Relaxed structures from a DFT study of the ligand transfer O* + Htfac → O-H* + tfac* (tfac = trifluoroacetylacetonate), which hands tfac to a top Mo atom (originally bonded to 6 O) on bare α-MoO3(010)

They can include metastable forms and reference structures, such as a clean host or a free molecule. Learned potentials proposed many of the starting structures, and made any amorphous part.

A slab (C5F3H5Mo18O56), relaxed in r2SCAN+rVV10 with the first 27 atoms held:
87
Lattice="11.0355 0 0 0 11.7096 0 0 0 22.5" pbc="T T F"
O 2.753 3.767 6
O 6.432 3.767 6
O 10.111 3.767 6
O 2.753 7.671 6
O 6.432 7.671 6
O 10.111 7.671 6
O 2.753 11.574 6
O 6.432 11.574 6
O 10.111 11.574 6
Mo 2.754 3.602 7.657
Mo 6.432 3.602 7.657
Mo 10.111 3.602 7.657
Mo 2.754 7.505 7.657
Mo 6.432 7.505 7.657
Mo 10.111 7.505 7.657
Mo 2.754 11.409 7.657
Mo 6.432 11.409 7.657
Mo 10.111 11.409 7.657
O 2.754 1.868 7.876
O 6.432 1.868 7.876
O 10.111 1.868 7.876
O 2.754 5.771 7.876
O 6.432 5.771 7.876
O 10.111 5.771 7.876
O 2.754 9.674 7.876
O 6.432 9.674 7.876
O 10.111 9.674 7.876
O 0.916 3.897 8.184
O 4.592 3.892 8.179
O 8.271 3.895 8.178
O 0.914 7.798 8.183
O 4.593 7.798 8.178
O 8.272 7.798 8.181
O 0.917 11.702 8.183
O 4.591 11.703 8.186
O 8.271 11.702 8.174
O 6.435 3.891 10.043
O 10.107 3.891 10.029
O 2.751 7.792 10.044
O 6.434 7.791 10.047
O 10.112 7.793 10.044
O 6.438 11.696 10.023
O 10.106 11.696 10.02
O 2.754 3.89 10.054
O 2.755 11.696 10.065
O 0.913 2.016 10.288
O 4.596 2.015 10.33
O 8.272 2.014 10.308
O 0.913 5.92 10.324
O 4.592 5.92 10.301
O 8.273 5.921 10.314
O 0.912 9.823 10.304
O 4.595 9.815 10.3
O 8.272 9.82 10.301
Mo 0.908 0.285 10.548
Mo 4.602 0.278 10.557
Mo 8.273 0.28 10.553
Mo 0.912 4.183 10.556
Mo 4.595 4.186 10.572
Mo 8.272 4.185 10.559
Mo 0.915 8.09 10.563
Mo 4.593 8.083 10.565
Mo 8.272 8.087 10.562
O 0.84 0.145 12.208
O 4.664 0.101 12.213
O 8.281 0.124 12.213
O 0.88 4.011 12.212
O 8.281 4.032 12.218
O 4.614 4.065 12.23
O 4.594 7.944 12.225
O 8.278 7.95 12.223
O 0.909 7.957 12.227
H 3.059 0.139 13.865
O 2.949 1.767 13.895
O 2.712 10.954 14.166
F 2.374 4.225 14.65
H 0.659 9.409 14.684
C 2.065 1.862 14.759
C 1.73 11.195 15.005
F 0.375 3.508 15.101
C 1.38 0.772 15.349
C 1.689 3.27 15.267
C 1.06 9.981 15.524
H 1.791 9.339 16.021
H 0.589 0.946 16.063
H 0.258 10.228 16.214
F 1.944 3.362 16.589

A slab (C5F3H5Mo18O56), relaxed in r2SCAN+rVV10 with the first 27 atoms held:
87
Lattice="11.0355 0 0 0 11.7096 0 0 0 22.5" pbc="T T F"
O 2.753 3.767 6
O 6.432 3.767 6
O 10.111 3.767 6
O 2.753 7.671 6
O 6.432 7.671 6
O 10.111 7.671 6
O 2.753 11.574 6
O 6.432 11.574 6
O 10.111 11.574 6
Mo 2.754 3.602 7.657
Mo 6.432 3.602 7.657
Mo 10.111 3.602 7.657
Mo 2.754 7.505 7.657
Mo 6.432 7.505 7.657
Mo 10.111 7.505 7.657
Mo 2.754 11.409 7.657
Mo 6.432 11.409 7.657
Mo 10.111 11.409 7.657
O 2.754 1.868 7.876
O 6.432 1.868 7.876
O 10.111 1.868 7.876
O 2.754 5.771 7.876
O 6.432 5.771 7.876
O 10.111 5.771 7.876
O 2.754 9.674 7.876
O 6.432 9.674 7.876
O 10.111 9.674 7.876
O 0.916 3.898 8.184
O 4.592 3.892 8.182
O 8.271 3.895 8.178
O 0.914 7.797 8.183
O 4.592 7.798 8.18
O 8.272 7.798 8.181
O 0.917 11.701 8.184
O 4.59 11.703 8.184
O 8.271 11.702 8.174
O 6.434 3.891 10.042
O 10.108 3.891 10.029
O 6.434 7.791 10.046
O 10.112 7.794 10.045
O 6.437 11.696 10.027
O 10.106 11.695 10.018
O 2.753 3.889 10.057
O 2.75 7.793 10.051
O 2.755 11.697 10.071
O 0.912 2.015 10.288
O 4.596 2.015 10.335
O 8.272 2.015 10.307
O 0.913 5.92 10.33
O 4.591 5.921 10.298
O 8.273 5.922 10.311
O 0.912 9.823 10.304
O 4.595 9.816 10.301
O 8.272 9.821 10.301
Mo 0.906 0.285 10.549
Mo 4.602 0.278 10.564
Mo 8.273 0.281 10.552
Mo 0.911 4.182 10.558
Mo 4.595 4.188 10.571
Mo 8.272 4.187 10.559
Mo 0.914 8.091 10.567
Mo 4.593 8.083 10.565
Mo 8.272 8.088 10.562
O 0.835 0.147 12.21
O 4.665 0.101 12.219
O 8.283 0.125 12.212
O 0.874 4.005 12.214
O 8.28 4.036 12.218
O 4.624 4.07 12.229
O 4.596 7.943 12.225
O 8.277 7.95 12.223
O 0.904 7.961 12.23
H 3.073 0.201 13.88
O 3.001 1.832 13.882
O 2.702 11.031 14.192
F 2.456 4.317 14.57
C 2.113 1.962 14.738
H 0.589 9.556 14.699
C 1.715 11.309 15.013
F 0.47 3.646 15.137
C 1.785 3.385 15.237
C 1.392 0.899 15.333
C 1.005 10.119 15.538
H 0.597 1.103 16.034
H 1.713 9.458 16.041
H 0.208 10.397 16.222
F 2.112 3.492 16.542

A slab (C5F3H5Mo18O56), relaxed in r2SCAN+rVV10 with the first 27 atoms held:
87
Lattice="11.0355 0 0 0 11.7096 0 0 0 22.5" pbc="T T F"
O 2.753 3.767 6
O 6.432 3.767 6
O 10.111 3.767 6
O 2.753 7.671 6
O 6.432 7.671 6
O 10.111 7.671 6
O 2.753 11.574 6
O 6.432 11.574 6
O 10.111 11.574 6
Mo 2.754 3.602 7.657
Mo 6.432 3.602 7.657
Mo 10.111 3.602 7.657
Mo 2.754 7.505 7.657
Mo 6.432 7.505 7.657
Mo 10.111 7.505 7.657
Mo 2.754 11.409 7.657
Mo 6.432 11.409 7.657
Mo 10.111 11.409 7.657
O 2.754 1.868 7.876
O 6.432 1.868 7.876
O 10.111 1.868 7.876
O 2.754 5.771 7.876
O 6.432 5.771 7.876
O 10.111 5.771 7.876
O 2.754 9.674 7.876
O 6.432 9.674 7.876
O 10.111 9.674 7.876
O 0.915 3.893 8.183
O 4.593 3.895 8.181
O 8.272 3.895 8.182
O 0.914 7.8 8.178
O 4.593 7.798 8.181
O 8.271 7.798 8.181
O 0.914 11.702 8.184
O 4.592 11.702 8.178
O 8.273 11.702 8.182
O 6.436 3.89 10.04
O 10.109 3.889 10.035
O 2.755 7.793 10.044
O 6.433 7.79 10.044
O 10.109 7.793 10.042
O 2.755 11.698 10.047
O 6.431 11.697 10.029
O 2.754 3.889 10.052
O 10.109 11.695 10.054
O 0.911 2.016 10.33
O 4.595 2.016 10.308
O 8.271 2.013 10.315
O 0.914 5.922 10.281
O 4.593 5.916 10.313
O 8.272 5.917 10.311
O 0.915 9.82 10.311
O 4.594 9.821 10.31
O 8.269 9.821 10.304
Mo 0.915 0.279 10.57
Mo 4.593 0.282 10.56
Mo 8.267 0.277 10.559
Mo 0.913 4.192 10.551
Mo 4.596 4.182 10.567
Mo 8.273 4.183 10.56
Mo 0.915 8.085 10.561
Mo 4.593 8.087 10.564
Mo 8.272 8.087 10.561
O 0.923 0.114 12.227
O 4.613 0.135 12.22
O 8.23 0.121 12.218
O 4.626 4.033 12.224
O 8.273 4.032 12.222
O 0.892 4.075 12.212
O 0.912 7.93 12.219
O 4.595 7.942 12.223
O 8.272 7.941 12.221
H 7.678 1.836 14.052
H 0.109 1.282 14.414
O 10.146 1.122 14.457
F 2.747 4.518 14.476
O 1.36 2.248 14.561
C 9.605 2.266 14.809
F 0.94 5.669 14.801
C 0.749 3.284 14.87
C 8.132 2.237 14.96
C 10.382 3.385 15.023
C 1.593 4.544 15.142
H 7.73 3.224 15.168
H 9.92 4.322 15.292
H 7.867 1.555 15.772
F 1.874 4.624 16.457

A slab (C5F3H5Mo18O56), relaxed in r2SCAN+rVV10 with the first 27 atoms held:
87
Lattice="11.0355 0 0 0 11.7096 0 0 0 22.5" pbc="T T F"
O 2.753 3.767 6
O 6.432 3.767 6
O 10.111 3.767 6
O 2.753 7.671 6
O 6.432 7.671 6
O 10.111 7.671 6
O 2.753 11.574 6
O 6.432 11.574 6
O 10.111 11.574 6
Mo 2.754 3.602 7.657
Mo 6.432 3.602 7.657
Mo 10.111 3.602 7.657
Mo 2.754 7.505 7.657
Mo 6.432 7.505 7.657
Mo 10.111 7.505 7.657
Mo 2.754 11.409 7.657
Mo 6.432 11.409 7.657
Mo 10.111 11.409 7.657
O 2.754 1.868 7.876
O 6.432 1.868 7.876
O 10.111 1.868 7.876
O 2.754 5.771 7.876
O 6.432 5.771 7.876
O 10.111 5.771 7.876
O 2.754 9.674 7.876
O 6.432 9.674 7.876
O 10.111 9.674 7.876
O 0.915 3.895 8.184
O 4.592 3.895 8.179
O 8.271 3.895 8.182
O 0.915 7.796 8.181
O 4.592 7.798 8.182
O 8.271 7.798 8.179
O 0.917 11.703 8.185
O 4.591 11.7 8.184
O 8.271 11.702 8.173
O 6.433 3.889 10.048
O 10.112 3.889 10.043
O 6.433 7.792 10.044
O 10.109 7.792 10.035
O 6.438 11.697 10.031
O 10.105 11.697 10.02
O 2.751 3.888 10.053
O 2.753 7.793 10.056
O 2.756 11.696 10.075
O 0.912 2.012 10.315
O 4.593 2.015 10.296
O 8.273 2.015 10.306
O 0.914 5.916 10.325
O 4.592 5.913 10.315
O 8.273 5.917 10.312
O 0.911 9.824 10.292
O 4.596 9.824 10.33
O 8.272 9.823 10.307
Mo 0.907 0.276 10.556
Mo 4.603 0.283 10.564
Mo 8.274 0.281 10.556
Mo 0.914 4.182 10.569
Mo 4.593 4.18 10.569
Mo 8.272 4.183 10.562
Mo 0.912 8.093 10.559
Mo 4.593 8.088 10.575
Mo 8.271 8.089 10.56
O 0.837 0.115 12.213
O 8.283 0.134 12.216
O 4.667 0.162 12.224
O 0.902 4.025 12.23
O 4.596 4.032 12.228
O 8.28 4.033 12.222
O 4.616 7.925 12.229
O 8.276 7.943 12.22
O 0.883 7.962 12.219
H 3.051 0.122 13.86
O 2.919 10.212 13.912
O 2.72 1.027 14.146
H 0.659 2.592 14.642
F 2.319 7.775 14.711
C 2.033 10.142 14.777
C 1.737 0.816 14.993
F 0.313 8.521 15.078
C 1.623 8.746 15.291
C 1.369 11.249 15.357
C 1.083 2.048 15.49
H 1.827 2.705 15.944
H 0.577 11.098 16.075
H 0.299 1.824 16.208
F 1.827 8.667 16.622

A slab (C5F3H5Mo18O56), relaxed in r2SCAN+rVV10 with the first 27 atoms held:
87
Lattice="11.0355 0 0 0 11.7096 0 0 0 22.5" pbc="T T F"
O 2.753 3.767 6
O 6.432 3.767 6
O 10.111 3.767 6
O 2.753 7.671 6
O 6.432 7.671 6
O 10.111 7.671 6
O 2.753 11.574 6
O 6.432 11.574 6
O 10.111 11.574 6
Mo 2.754 3.602 7.657
Mo 6.432 3.602 7.657
Mo 10.111 3.602 7.657
Mo 2.754 7.505 7.657
Mo 6.432 7.505 7.657
Mo 10.111 7.505 7.657
Mo 2.754 11.409 7.657
Mo 6.432 11.409 7.657
Mo 10.111 11.409 7.657
O 2.754 1.868 7.876
O 6.432 1.868 7.876
O 10.111 1.868 7.876
O 2.754 5.771 7.876
O 6.432 5.771 7.876
O 10.111 5.771 7.876
O 2.754 9.674 7.876
O 6.432 9.674 7.876
O 10.111 9.674 7.876
O 0.915 3.896 8.185
O 4.592 3.896 8.182
O 8.272 3.895 8.18
O 0.915 7.797 8.181
O 4.592 7.799 8.182
O 8.271 7.798 8.179
O 0.918 11.702 8.185
O 4.59 11.7 8.184
O 8.271 11.702 8.172
O 2.751 3.888 10.045
O 6.434 3.89 10.042
O 10.111 3.889 10.04
O 6.433 7.793 10.043
O 10.109 7.793 10.035
O 6.438 11.697 10.024
O 10.105 11.697 10.019
O 2.753 7.795 10.052
O 2.755 11.697 10.08
O 0.912 2.013 10.305
O 4.593 2.015 10.291
O 8.272 2.017 10.304
O 0.914 5.916 10.317
O 4.592 5.915 10.31
O 8.272 5.918 10.31
O 0.91 9.826 10.302
O 4.597 9.825 10.326
O 8.272 9.823 10.306
Mo 0.906 0.279 10.557
Mo 4.604 0.283 10.561
Mo 8.273 0.282 10.553
Mo 0.915 4.182 10.56
Mo 4.593 4.181 10.56
Mo 8.272 4.184 10.56
Mo 0.912 8.093 10.56
Mo 4.593 8.089 10.572
Mo 8.271 8.089 10.56
O 0.828 0.131 12.215
O 8.28 0.134 12.213
O 4.683 0.162 12.221
O 0.905 4.024 12.221
O 4.596 4.031 12.219
O 8.278 4.033 12.22
O 0.888 7.949 12.218
O 4.61 7.927 12.227
O 8.276 7.943 12.219
H 3.036 0.233 13.79
O 2.834 10.328 13.875
O 2.761 1.157 14.076
H 0.812 2.828 14.687
F 2.211 7.941 14.798
C 1.99 10.314 14.784
C 1.825 1.003 14.986
F 0.21 8.756 15.002
C 1.507 8.945 15.307
C 1.421 11.459 15.39
C 1.266 2.27 15.51
H 2.072 2.893 15.904
H 0.67 11.355 16.158
H 0.524 2.092 16.283
F 1.611 8.89 16.65

A slab (C5F3H5Mo18O56), relaxed in r2SCAN+rVV10 with the first 27 atoms held:
87
Lattice="11.0355 0 0 0 11.7096 0 0 0 22.5" pbc="T T F"
O 2.753 3.767 6
O 6.432 3.767 6
O 10.111 3.767 6
O 2.753 7.671 6
O 6.432 7.671 6
O 10.111 7.671 6
O 2.753 11.574 6
O 6.432 11.574 6
O 10.111 11.574 6
Mo 2.754 3.602 7.657
Mo 6.432 3.602 7.657
Mo 10.111 3.602 7.657
Mo 2.754 7.505 7.657
Mo 6.432 7.505 7.657
Mo 10.111 7.505 7.657
Mo 2.754 11.409 7.657
Mo 6.432 11.409 7.657
Mo 10.111 11.409 7.657
O 2.754 1.868 7.876
O 6.432 1.868 7.876
O 10.111 1.868 7.876
O 2.754 5.771 7.876
O 6.432 5.771 7.876
O 10.111 5.771 7.876
O 2.754 9.674 7.876
O 6.432 9.674 7.876
O 10.111 9.674 7.876
O 4.602 0 8.136
O 0.896 11.628 8.1
O 0.912 3.89 8.207
O 4.593 3.889 8.172
O 8.279 3.892 8.189
O 0.914 7.801 8.198
O 4.591 7.786 8.181
O 8.277 7.794 8.19
O 8.276 11.705 8.226
H 1.019 10.172 9.426
O 2.795 11.688 9.973
O 6.366 11.665 9.951
O 2.739 3.936 10.054
O 6.45 3.922 10.053
O 10.125 3.869 10.078
O 2.741 7.73 10.061
O 6.45 7.761 10.052
O 10.117 7.789 10.06
O 10.052 0.048 10.245
O 0.878 5.935 10.297
O 4.602 5.882 10.281
O 8.312 5.912 10.307
O 0.947 9.75 10.302
O 4.586 9.745 10.274
O 8.274 9.81 10.313
O 0.953 2.043 10.426
O 8.192 2.022 10.365
O 4.592 2.079 10.369
Mo 4.447 0.292 10.512
Mo 8.092 0.281 10.578
Mo 4.613 4.141 10.597
Mo 0.932 4.159 10.562
Mo 8.274 4.18 10.584
Mo 0.919 7.915 10.57
Mo 4.602 8.034 10.566
Mo 8.265 8.08 10.563
Mo 0.223 0.816 11.466
O 7.94 0.062 12.228
O 0.967 4.089 12.227
O 8.258 4.074 12.248
O 0.922 7.903 12.237
O 4.59 7.911 12.232
O 8.274 7.929 12.229
O 4.498 11.703 12.164
O 4.616 4.097 12.262
O 10.285 1.727 12.459
O 10.962 10.793 12.608
O 1.863 0.894 12.661
C 2.097 0.378 13.81
H 9.892 8.886 13.783
C 0.319 10.439 13.765
F 3.826 2.009 13.936
C 1.414 11.056 14.401
C 10.582 9.378 14.463
C 3.208 1.064 14.623
H 0.214 8.652 14.925
F 4.101 0.176 15.068
H 10.007 9.854 15.264
H 1.718 10.719 15.381
F 2.639 1.639 15.705

A slab (C5F3H5Mo18O56), relaxed in r2SCAN+rVV10 with the first 27 atoms held:
87
Lattice="11.0355 0 0 0 11.7096 0 0 0 22.5" pbc="T T F"
O 2.753 3.767 6
O 6.432 3.767 6
O 10.111 3.767 6
O 2.753 7.671 6
O 6.432 7.671 6
O 10.111 7.671 6
O 2.753 11.574 6
O 6.432 11.574 6
O 10.111 11.574 6
Mo 2.754 3.602 7.657
Mo 6.432 3.602 7.657
Mo 10.111 3.602 7.657
Mo 2.754 7.505 7.657
Mo 6.432 7.505 7.657
Mo 10.111 7.505 7.657
Mo 2.754 11.409 7.657
Mo 6.432 11.409 7.657
Mo 10.111 11.409 7.657
O 2.754 1.868 7.876
O 6.432 1.868 7.876
O 10.111 1.868 7.876
O 2.754 5.771 7.876
O 6.432 5.771 7.876
O 10.111 5.771 7.876
O 2.754 9.674 7.876
O 6.432 9.674 7.876
O 10.111 9.674 7.876
O 4.602 0 8.138
O 0.897 11.63 8.093
O 0.911 3.891 8.207
O 4.593 3.892 8.173
O 8.279 3.892 8.19
O 0.914 7.801 8.202
O 4.59 7.784 8.183
O 8.277 7.792 8.189
O 8.274 11.706 8.221
H 1.035 10.153 9.415
O 6.369 11.664 9.948
O 2.738 3.934 10.05
O 2.793 11.687 9.971
O 6.451 3.923 10.056
O 10.126 3.861 10.075
O 2.74 7.731 10.067
O 6.45 7.757 10.051
O 10.12 7.789 10.063
O 10.048 0.046 10.206
O 4.593 2.08 10.347
O 0.878 5.932 10.314
O 4.6 5.879 10.294
O 8.317 5.911 10.311
O 4.587 9.746 10.275
O 0.948 9.756 10.302
O 8.273 9.806 10.304
O 0.964 2.03 10.415
O 8.193 2.022 10.367
Mo 4.448 0.294 10.503
Mo 8.096 0.28 10.569
Mo 4.61 4.135 10.596
Mo 0.931 4.155 10.559
Mo 8.275 4.178 10.584
Mo 0.919 7.918 10.575
Mo 4.604 8.035 10.567
Mo 8.266 8.08 10.564
Mo 0.239 0.781 11.43
O 4.508 0.012 12.157
O 7.957 0.05 12.219
O 0.965 4.065 12.224
O 8.264 4.068 12.248
O 0.915 7.915 12.241
O 4.598 7.917 12.234
O 8.271 7.937 12.231
O 4.604 4.071 12.26
O 10.32 1.689 12.446
O 10.871 10.761 12.572
O 1.849 0.775 12.656
C 0.062 10.535 13.802
C 1.931 0.374 13.871
F 3.682 1.97 14.036
H 10.379 8.558 14.011
H 9.185 9.805 14.294
C 10.228 9.535 14.473
C 1.091 11.2 14.501
C 3.087 0.983 14.685
F 3.99 0.051 15.004
H 10.427 9.471 15.539
H 1.264 10.968 15.541
F 2.592 1.473 15.839

A slab (C5F3H5Mo18O56), relaxed in r2SCAN+rVV10 with the first 27 atoms held:
87
Lattice="11.0355 0 0 0 11.7096 0 0 0 22.5" pbc="T T F"
O 2.753 3.767 6
O 6.432 3.767 6
O 10.111 3.767 6
O 2.753 7.671 6
O 6.432 7.671 6
O 10.111 7.671 6
O 2.753 11.574 6
O 6.432 11.574 6
O 10.111 11.574 6
Mo 2.754 3.602 7.657
Mo 6.432 3.602 7.657
Mo 10.111 3.602 7.657
Mo 2.754 7.505 7.657
Mo 6.432 7.505 7.657
Mo 10.111 7.505 7.657
Mo 2.754 11.409 7.657
Mo 6.432 11.409 7.657
Mo 10.111 11.409 7.657
O 2.754 1.868 7.876
O 6.432 1.868 7.876
O 10.111 1.868 7.876
O 2.754 5.771 7.876
O 6.432 5.771 7.876
O 10.111 5.771 7.876
O 2.754 9.674 7.876
O 6.432 9.674 7.876
O 10.111 9.674 7.876
O 0.91 11.636 8.085
O 0.915 3.874 8.182
O 4.592 3.897 8.172
O 8.271 3.898 8.168
O 0.914 7.768 8.204
O 4.59 7.801 8.18
O 8.275 7.804 8.179
O 4.587 11.691 8.209
O 8.28 11.685 8.209
H 0.676 9.733 9.306
O 6.428 3.84 10.029
O 2.757 3.886 10.03
O 10.108 3.883 10.03
O 6.436 7.817 9.996
O 6.433 11.693 10.038
O 2.778 7.73 10.064
O 10.09 7.72 10.055
O 2.665 -0.001 10.198
O 10.21 0.012 10.231
O 0.915 1.871 10.19
O 8.298 2.007 10.243
O 0.879 9.615 10.246
O 4.564 2.004 10.273
O 4.635 5.898 10.291
O 8.227 5.889 10.28
O 4.573 9.823 10.339
O 0.913 5.793 10.406
O 8.304 9.826 10.381
Mo 0.914 3.596 10.532
Mo 8.267 4.166 10.549
Mo 4.6 8.084 10.544
Mo 4.577 0.282 10.572
Mo 8.3 0.289 10.58
Mo 4.596 4.173 10.552
Mo 0.922 7.543 10.614
Mo 8.28 8.079 10.551
Mo 0.933 11.601 11.117
O 4.686 0.197 12.235
O 8.164 0.257 12.238
O 0.917 3.638 12.199
O 4.586 4.021 12.214
O 8.276 4.016 12.21
O 8.235 7.829 12.197
O 4.655 7.876 12.2
O 0.933 7.745 12.271
O 2.261 10.4 12.291
O 10.633 10.543 12.405
O 1.022 0.871 12.461
C 2.197 10.203 13.547
H 4.319 10.002 13.667
C 10.837 10.405 13.657
F 8.531 9.829 13.908
C 3.432 9.721 14.226
H 3.395 8.63 14.289
C 1.016 10.337 14.292
C 9.574 10.358 14.533
F 9.264 11.613 14.897
H 3.478 10.114 15.242
H 1.049 10.193 15.36
F 9.789 9.653 15.654

A slab (C5F3H5Mo18O56), relaxed in r2SCAN+rVV10 with the first 27 atoms held:
87
Lattice="11.0355 0 0 0 11.7096 0 0 0 22.5" pbc="T T F"
O 2.753 3.767 6
O 6.432 3.767 6
O 10.111 3.767 6
O 2.753 7.671 6
O 6.432 7.671 6
O 10.111 7.671 6
O 2.753 11.574 6
O 6.432 11.574 6
O 10.111 11.574 6
Mo 2.754 3.602 7.657
Mo 6.432 3.602 7.657
Mo 10.111 3.602 7.657
Mo 2.754 7.505 7.657
Mo 6.432 7.505 7.657
Mo 10.111 7.505 7.657
Mo 2.754 11.409 7.657
Mo 6.432 11.409 7.657
Mo 10.111 11.409 7.657
O 2.754 1.868 7.876
O 6.432 1.868 7.876
O 10.111 1.868 7.876
O 2.754 5.771 7.876
O 6.432 5.771 7.876
O 10.111 5.771 7.876
O 2.754 9.674 7.876
O 6.432 9.674 7.876
O 10.111 9.674 7.876
O 0.92 11.696 8.085
O 0.913 3.899 8.202
O 4.592 3.889 8.183
O 8.271 3.893 8.188
O 0.914 7.79 8.185
O 4.594 7.798 8.173
O 8.271 7.798 8.175
O 4.585 11.708 8.218
O 8.274 11.708 8.198
O 2.755 3.895 10.041
O 6.428 3.9 10.043
O 10.106 3.897 10.046
O 2.751 7.795 10.013
O 6.433 7.799 10.042
O 10.117 7.798 10.016
O 6.442 11.705 9.969
O 10.166 0.016 10.111
O 0.919 9.86 10.172
O 2.687 11.682 10.22
O 0.928 1.981 10.256
O 4.587 5.929 10.254
O 8.27 5.928 10.265
O 4.576 9.814 10.27
O 8.285 9.817 10.264
O 4.587 2.016 10.385
O 8.255 2.031 10.361
O 0.912 5.924 10.377
Mo 8.31 0.285 10.538
Mo 4.593 8.087 10.539
Mo 8.277 8.094 10.539
Mo 0.918 8.153 10.479
Mo 4.621 0.271 10.56
Mo 0.915 4.184 10.552
Mo 4.59 4.202 10.555
Mo 8.271 4.2 10.552
Mo 0.938 0.355 10.927
O 4.816 0.025 12.194
O 8.154 0.04 12.182
O 10.592 1.394 12.241
O 0.924 3.985 12.211
O 4.596 4.136 12.219
O 8.261 4.115 12.22
O 4.573 7.945 12.202
O 8.295 7.956 12.202
O 0.926 8.142 12.166
O 2.241 1.186 12.372
H 0.855 10.011 12.399
O 0.614 10.954 12.444
C 10.651 1.607 13.486
H 8.577 2.149 13.49
C 2.013 1.381 13.618
F 4.276 2.057 13.91
C 0.803 1.528 14.233
C 9.39 1.983 14.186
C 3.273 1.409 14.493
F 3.661 0.149 14.743
H 9.549 2.868 14.802
H 9.127 1.155 14.852
H 0.766 1.714 15.294
F 3.034 1.997 15.675
